Relaxed structures from a DFT study of a Si dangling bond (backed by three C) near the interface of SiO2 on the polar faces of 4H-SiC (model 3)

They can include metastable forms and reference structures, such as a clean host or a free molecule. Learned potentials proposed many of the starting structures, and made any amorphous part.

A periodic cell (C182H15O124Si238, net moment 1 μB), relaxed in HSE06:
559
Lattice="10.6704 11.089 0 -11.524 11.089 0 -0.2774 0.1456 26.3739" pbc="T T T"
C 4.114 4.495 0.613
C 3.27 7.485 0.594
C 3.687 15.584 0.613
C 2.843 18.574 0.594
C -0.972 3.014 0.74
C -5.593 9.647 0.688
C 5.504 9.646 0.688
C -3.495 11.879 0.681
C 7.602 11.879 0.681
C -6.5 12.616 0.71
C 4.598 12.616 0.71
C -1.399 14.103 0.74
C -4.395 14.855 0.685
C 6.702 14.855 0.685
C 0.034 0.055 0.757
C 1.952 2.184 0.757
C 1.149 5.222 0.755
C -1.806 5.969 0.8
C -4.79 6.711 0.77
C 6.307 6.711 0.77
C 0.329 8.173 0.801
C -2.589 8.98 0.822
C 8.508 8.98 0.822
C -8.69 10.413 0.84
C 2.407 10.413 0.84
C -0.393 11.144 0.757
C 1.526 13.273 0.757
C 0.722 16.311 0.755
C -2.233 17.058 0.8
C -0.097 19.262 0.801
Si -7.815 13.841 1.246
Si 3.282 13.841 1.246
Si 0.722 3.499 1.348
Si -2.254 4.244 1.329
Si 2.86 5.741 1.272
Si -6.091 7.942 1.308
Si 5.006 7.942 1.308
Si -6.915 10.886 1.29
Si 4.182 10.886 1.29
Si -1.756 12.355 1.284
Si 9.341 12.355 1.285
Si -4.791 13.117 1.317
Si 6.306 13.117 1.317
Si 0.295 14.588 1.348
Si -2.681 15.333 1.329
Si -5.682 16.071 1.31
Si 5.415 16.072 1.31
Si 2.433 16.83 1.273
Si -0.11 6.457 1.377
Si -3.073 7.206 1.356
Si 2.025 8.66 1.38
Si -0.872 9.447 1.415
Si -3.925 10.184 1.374
Si 7.172 10.183 1.374
Si -0.537 17.546 1.377
Si -3.5 18.294 1.356
Si 1.598 19.749 1.38
Si -1.299 20.536 1.415
Si -9.903 11.635 1.63
Si 1.194 11.635 1.63
C 0.743 3.499 3.237
C -2.247 4.237 3.221
C 2.881 5.731 3.183
C -3.085 7.217 3.238
C -6.092 7.942 3.204
C 5.005 7.942 3.204
C -3.935 10.163 3.245
C 7.162 10.163 3.245
C -6.933 10.888 3.203
C 4.164 10.888 3.203
C -1.798 12.365 3.206
C 9.299 12.365 3.206
C -4.8 13.111 3.205
C 6.297 13.111 3.205
C -7.806 13.851 3.171
C 3.291 13.851 3.171
C 0.316 14.588 3.237
C -2.674 15.326 3.221
C -5.67 16.069 3.199
C 5.427 16.069 3.199
C 2.454 16.82 3.183
C -3.512 18.306 3.238
C -0.102 6.46 3.258
C 2.036 8.667 3.265
C -0.924 9.427 3.29
C -0.528 17.549 3.258
C 1.61 19.756 3.265
C -1.35 20.515 3.29
C -9.913 11.633 3.419
C 1.184 11.632 3.419
Si 2.455 4.002 3.832
Si -3.526 5.475 3.841
Si 4.579 6.216 3.835
Si -3.088 13.599 3.84
Si 8.009 13.599 3.84
Si -6.092 14.345 3.822
Si 5.006 14.345 3.823
Si 2.028 15.091 3.832
Si -3.953 16.564 3.841
Si 4.153 17.305 3.834
Si 0.307 1.794 3.911
Si -0.536 4.737 3.864
Si 1.607 6.945 3.874
Si -1.375 7.697 3.884
Si -4.379 8.433 3.852
Si 6.718 8.433 3.852
Si -7.358 9.169 3.865
Si 3.739 9.17 3.864
Si 0.764 9.886 3.949
Si -2.221 10.653 3.877
Si 8.876 10.653 3.877
Si -5.227 11.387 3.85
Si 5.87 11.387 3.85
Si -8.183 12.138 3.89
Si 2.914 12.138 3.89
Si -0.12 12.883 3.911
Si -0.963 15.826 3.864
Si 1.18 18.034 3.874
Si -1.802 18.786 3.884
Si 0.338 20.975 3.949
C 2.46 4.001 5.734
C -3.522 5.476 5.735
C 4.584 6.217 5.73
C -4.379 8.428 5.744
C 6.718 8.428 5.744
C -5.226 11.383 5.742
C 5.872 11.383 5.742
C -3.09 13.601 5.737
C 8.007 13.601 5.737
C -6.084 14.345 5.72
C 5.013 14.345 5.721
C 2.033 15.09 5.734
C -3.949 16.564 5.735
C 4.158 17.306 5.729
C 0.318 1.788 5.789
C -0.527 4.74 5.756
C 1.609 6.952 5.765
C -1.38 7.696 5.772
C -7.36 9.173 5.758
C 3.737 9.174 5.758
C 0.759 9.901 5.821
C -2.231 10.647 5.766
C 8.866 10.647 5.766
C -8.197 12.134 5.774
C 2.9 12.134 5.774
C -0.109 12.877 5.788
C -0.954 15.829 5.756
C 1.182 18.04 5.765
C -1.807 18.785 5.772
C 0.332 20.99 5.821
Si -4.803 13.111 6.349
Si 6.295 13.111 6.349
Si -5.661 16.072 6.348
Si 5.437 16.073 6.348
Si 0.756 3.514 6.385
Si -2.236 4.243 6.356
Si 2.886 5.721 6.375
Si -0.097 6.465 6.389
Si -3.092 7.2 6.367
Si -6.085 7.936 6.371
Si 5.012 7.936 6.37
Si 2.039 8.669 6.411
Si -0.956 9.415 6.413
Si -3.943 10.148 6.37
Si 7.154 10.148 6.37
Si -6.927 10.894 6.383
Si 4.17 10.894 6.383
Si -9.915 11.642 6.405
Si 1.182 11.642 6.405
Si -1.813 12.373 6.384
Si 9.284 12.374 6.383
Si -7.784 13.863 6.369
Si 3.313 13.863 6.369
Si 0.329 14.603 6.385
Si -2.662 15.332 6.356
Si 2.459 16.81 6.375
Si -0.524 17.554 6.388
Si -3.518 18.289 6.367
Si 1.613 19.758 6.411
Si -1.383 20.504 6.413
C -2.226 4.248 8.236
C -3.084 7.202 8.249
C -4.804 13.107 8.23
C 6.293 13.107 8.23
C -7.791 13.861 8.248
C 3.306 13.861 8.248
C -2.653 15.337 8.236
C -5.663 16.073 8.232
C 5.435 16.074 8.233
C -3.511 18.291 8.249
C 0.761 3.513 8.272
C 2.882 5.724 8.264
C -0.09 6.475 8.277
C -6.088 7.933 8.258
C 5.008 7.933 8.257
C 2.035 8.674 8.298
C -0.953 9.419 8.301
C -3.941 10.139 8.256
C 7.156 10.139 8.256
C -6.935 10.891 8.263
C 4.162 10.891 8.263
C -9.919 11.643 8.296
C 1.178 11.643 8.297
C -1.808 12.368 8.257
C 9.289 12.369 8.256
C 0.335 14.602 8.271
C 2.456 16.813 8.263
C -0.517 17.564 8.277
C 1.608 19.763 8.298
C -1.38 20.508 8.302
Si -3.941 3.752 8.83
Si -4.368 14.841 8.83
Si 2.041 2.282 8.917
Si -0.951 3.002 8.871
Si 4.152 4.488 8.884
Si 1.18 5.239 8.91
Si -1.798 5.979 8.877
Si -4.789 6.711 8.863
Si 6.307 6.711 8.862
Si 3.306 7.438 8.92
Si 0.329 8.196 8.944
Si -2.654 8.914 8.918
Si -5.653 9.656 8.882
Si 5.445 9.656 8.881
Si -8.64 10.402 8.915
Si 2.458 10.401 8.915
Si -0.535 11.146 8.929
Si 10.562 11.147 8.928
Si -3.516 11.87 8.858
Si 7.581 11.87 8.858
Si -6.521 12.625 8.868
Si 4.576 12.625 8.868
Si 1.614 13.371 8.916
Si -1.377 14.092 8.871
Si 3.725 15.577 8.884
Si 0.755 16.327 8.908
Si -2.224 17.068 8.877
Si 2.879 18.527 8.92
Si -0.097 19.285 8.944
Si -3.081 20.003 8.918
C -0.949 2.992 10.747
C -3.935 3.754 10.691
C -4.779 6.715 10.738
C -3.521 11.857 10.728
C 7.576 11.857 10.728
C -6.531 12.624 10.749
C 4.566 12.624 10.749
C -1.375 14.081 10.748
C -4.363 14.844 10.691
C -5.208 17.803 10.736
C -0.115 0.067 10.835
C 4.143 4.489 10.775
C 1.176 5.243 10.807
C -1.779 5.984 10.759
C 3.298 7.433 10.828
C -2.642 8.904 10.829
C -5.655 9.649 10.764
C 5.442 9.649 10.764
C -8.643 10.407 10.807
C 2.455 10.406 10.807
C -0.542 11.155 10.837
C -9.479 13.378 10.822
C 1.618 13.378 10.822
C 3.718 15.578 10.775
C 0.751 16.33 10.804
C -2.205 17.072 10.76
C 2.871 18.522 10.828
C -3.069 19.993 10.83
C 0.336 8.211 10.862
C -0.09 19.3 10.862
Si -2.217 4.247 11.3
Si -5.223 4.986 11.295
Si -4.803 13.11 11.271
Si 6.294 13.11 11.272
Si -2.644 15.336 11.3
Si -5.651 16.075 11.294
Si 0.738 3.517 11.404
Si -3.074 7.158 11.428
Si -6.074 7.918 11.383
Si 5.023 7.918 11.382
Si -3.943 10.138 11.379
Si 7.154 10.138 11.38
Si -6.926 10.892 11.385
Si 4.171 10.892 11.385
Si -9.919 11.65 11.432
Si 1.179 11.65 11.432
Si -1.859 12.383 11.42
Si 9.239 12.383 11.42
Si 0.311 14.607 11.404
Si -3.502 18.246 11.426
Si 2.871 5.703 11.47
Si -0.087 6.48 11.458
Si -9.047 8.698 11.488
Si 2.049 8.698 11.488
Si -0.949 9.439 11.509
Si -7.764 13.869 11.462
Si 3.334 13.869 11.463
Si 2.444 16.792 11.469
Si -0.512 17.568 11.454
Si -1.376 20.527 11.508
C -2.188 4.26 13.12
C -5.241 4.991 13.108
C -4.809 13.089 13.079
C 6.289 13.089 13.079
C -2.615 15.349 13.121
C -5.669 16.08 13.107
C 0.708 3.525 13.283
C -6.068 7.884 13.254
C 5.029 7.884 13.254
C -3.956 10.113 13.251
C 7.141 10.112 13.252
C -6.905 10.888 13.267
C 4.191 10.888 13.267
C -9.917 11.686 13.314
C 1.18 11.685 13.314
C -1.915 12.396 13.344
C 9.182 12.397 13.344
C 0.282 14.614 13.283
C 2.864 5.682 13.427
C -0.061 6.494 13.375
C -3.069 7.109 13.352
C -9.015 8.729 13.423
C 2.082 8.729 13.422
C -7.728 13.877 13.44
C 3.37 13.876 13.44
C 2.438 16.77 13.427
C -0.48 17.577 13.371
C -3.504 18.194 13.35
C -0.942 9.466 13.468
C -1.366 20.564 13.47
Si 0.238 1.803 13.83
Si -2.816 2.662 13.843
Si -4.356 8.354 13.829
Si 6.741 8.355 13.831
Si -5.198 11.427 13.761
Si 5.899 11.427 13.762
Si -0.189 12.892 13.831
Si -3.243 13.75 13.843
Si -0.584 4.768 13.879
Si -3.561 5.268 13.863
Si 4.633 6.142 13.851
Si -8.162 12.119 13.909
Si 2.934 12.119 13.909
Si -5.875 14.394 13.871
Si 5.223 14.395 13.872
Si -1.011 15.855 13.88
Si -3.99 16.355 13.864
Si 4.207 17.231 13.851
Si 2.388 3.92 14.029
Si 1.65 7.004 14.029
Si -1.383 7.689 14.003
Si -7.238 9.166 13.953
Si 3.858 9.165 13.953
Si -2.32 10.667 13.986
Si 8.776 10.669 13.989
Si 1.962 15.008 14.029
Si 1.226 18.092 14.03
Si -1.808 18.777 13.975
Si -10.287 10.002 14.061
Si 0.807 10.001 14.059
C -3.935 3.735 15.084
C -4.363 14.823 15.084
O 0.089 1.878 15.441
O -5.068 11.651 15.375
O 6.028 11.651 15.376
O -0.339 12.967 15.441
O -0.89 4.842 15.51
O -6.241 5.936 15.461
O 4.856 5.936 15.461
H -1.403 7.66 15.485
O -4.386 8.251 15.453
O 6.712 8.251 15.454
O -8.101 11.938 15.53
O 2.994 11.938 15.531
O -1.318 15.936 15.51
O -6.861 9.143 15.582
O 4.236 9.143 15.582
O -2.637 10.68 15.619
O 8.459 10.683 15.621
O 2.048 3.642 15.659
O 1.77 7.206 15.665
O -10.082 10.256 15.704
O 1.012 10.256 15.703
O 1.621 14.732 15.659
O 1.347 18.295 15.666
H -3.931 3.729 16.169
H -4.36 14.817 16.169
Si -3.984 11.101 16.438
Si 7.112 11.102 16.439
Si 1.012 2.658 16.505
Si -5.539 8.741 16.475
Si 5.557 8.741 16.475
Si 0.584 13.748 16.504
Si -9.127 11.268 16.585
Si 1.967 11.268 16.584
Si -0.582 4.894 17.094
Si 4.713 6.045 17.056
Si -1.009 15.986 17.094
Si 4.286 17.134 17.056
Si 1.865 6.766 17.22
Si 1.44 17.856 17.221
O -4.792 9.947 17.259
O 6.304 9.947 17.26
O -9.821 12.548 17.321
O 1.274 12.548 17.32
O 0.005 3.44 17.498
O 0.593 5.88 17.491
O 3.179 5.885 17.474
O -5.876 7.528 17.486
O 5.221 7.528 17.486
O -3.61 12.28 17.456
O 7.484 12.282 17.456
O -0.421 14.533 17.496
O 0.165 16.974 17.49
O 2.752 16.973 17.476
O -8.381 10.547 17.808
O 2.713 10.546 17.807
O -6.019 15.945 17.784
O 5.078 15.945 17.785
O -1.764 5.5 18.025
O -2.191 16.591 18.026
O 1.83 7.855 18.414
O 1.406 18.945 18.415
Si -3.916 12.748 18.949
Si 7.18 12.749 18.95
O -4.482 14.259 18.989
O 6.614 14.259 18.988
Si -5.789 15.187 19.19
Si 5.307 15.187 19.191
Si -1.467 6.28 19.443
O -0.577 7.651 19.428
Si -8.511 10.54 19.42
Si 2.584 10.54 19.42
Si -1.893 17.371 19.444
O -1.003 18.742 19.428
O -7.045 14.265 19.625
O 4.051 14.265 19.625
Si 0.921 8.223 19.717
O -4.989 11.769 19.677
O 6.107 11.77 19.678
Si 0.495 19.313 19.717
O -9.931 9.834 19.833
O 1.165 9.833 19.833
O -2.523 12.68 19.772
O 8.573 12.68 19.773
O -7.26 9.625 19.913
O 3.837 9.625 19.912
O -2.916 6.702 19.995
O -3.343 17.792 19.995
O -8.455 12.035 20.058
O 2.641 12.035 20.058
O -5.092 5.217 20.32
O -5.519 16.307 20.319
O -0.691 5.186 20.368
O -1.117 16.277 20.368
O -5.221 7.866 20.507
O 5.876 7.867 20.507
Si -4.316 6.557 20.774
Si -7.67 13.274 20.755
Si 3.426 13.274 20.755
Si -4.743 17.647 20.774
Si -6.316 8.939 21.031
Si 4.781 8.939 21.031
O 1.372 7.63 21.167
O 0.946 18.721 21.167
Si -5.239 11.691 21.287
Si 5.857 11.691 21.288
Si -2.463 12.764 21.378
Si 8.634 12.764 21.378
O -5.505 10.161 21.737
O 5.591 10.161 21.737
O -6.492 12.631 21.662
O 4.604 12.63 21.662
O -8.588 14.149 21.749
O 2.509 14.149 21.749
O -1.655 3.166 21.81
Si -0.736 4.485 21.82
O -2.081 14.256 21.808
Si -1.163 15.575 21.819
O -7.278 8.141 22.043
O 3.818 8.141 22.042
O -1.405 11.728 22.008
O 9.692 11.728 22.008
O -3.917 12.328 21.968
O 7.18 12.328 21.969
O 2.801 5.707 22.096
O 2.374 16.797 22.096
Si 2.478 7.284 22.298
O -4.403 17.468 22.35
Si 2.052 18.373 22.298
O 0.706 4.147 22.429
O -3.976 6.378 22.35
O 0.28 15.236 22.429
Si 2.305 4.26 22.62
Si 1.878 15.349 22.62
O -1.46 5.523 22.801
O -1.887 16.612 22.801
O -2.334 9.626 23.28
O 8.762 9.627 23.28
Si -2.848 5.987 23.428
Si -3.276 17.076 23.428
Si -1.595 11.056 23.456
Si 9.502 11.056 23.457
O 2.031 7.601 23.86
O 1.605 18.69 23.86
O -11.224 11.045 24.127
O -0.127 11.046 24.127
O 2.707 4.191 24.203
O 2.28 15.281 24.203
O -2.434 7.269 24.299
O -2.861 18.358 24.299
Si -3.027 8.734 24.436
Si -3.454 19.823 24.436
O -3.361 4.922 24.499
O -4.632 8.631 24.541
O 6.465 8.63 24.541
O -2.506 11.908 24.472
O 8.591 11.908 24.473
O -3.788 16.012 24.499
O -6.258 15.201 24.627
O 4.84 15.201 24.627
O -7.125 9.104 24.699
O 3.972 9.103 24.699
O -5.145 11.109 24.686
O 5.952 11.108 24.687
O -4.375 13.522 24.677
O 6.722 13.522 24.678
O 4.077 6.398 24.772
O 3.651 17.487 24.772
Si 3.91 4.816 25.117
Si -7.922 7.728 25.057
Si 3.175 7.728 25.057
Si 3.483 15.905 25.117
Si -5.707 9.676 25.209
Si 5.39 9.676 25.209
Si -3.936 12.082 25.203
Si 7.161 12.082 25.203
Si -4.775 14.965 25.207
Si 6.322 14.965 25.207
Si -10.704 11.489 25.579
Si 0.394 11.489 25.579
O 1.362 1.969 25.732
O 0.936 13.058 25.732
O -2.542 9.409 25.813
O 8.555 9.409 25.813
O -9.357 10.556 25.807
O 1.741 10.557 25.807
H -1.214 3.183 26.017
H 0.817 5.359 26.031
H -5.048 6.858 26.05
H 6.049 6.858 26.05
H -6.77 12.744 25.986
H 4.327 12.744 25.986
H -1.641 14.272 26.017
H 0.39 16.448 26.031
H -2.053 6.134 26.085
H 0.05 8.33 26.078
H -2.48 17.223 26.085
H -0.376 19.419 26.078
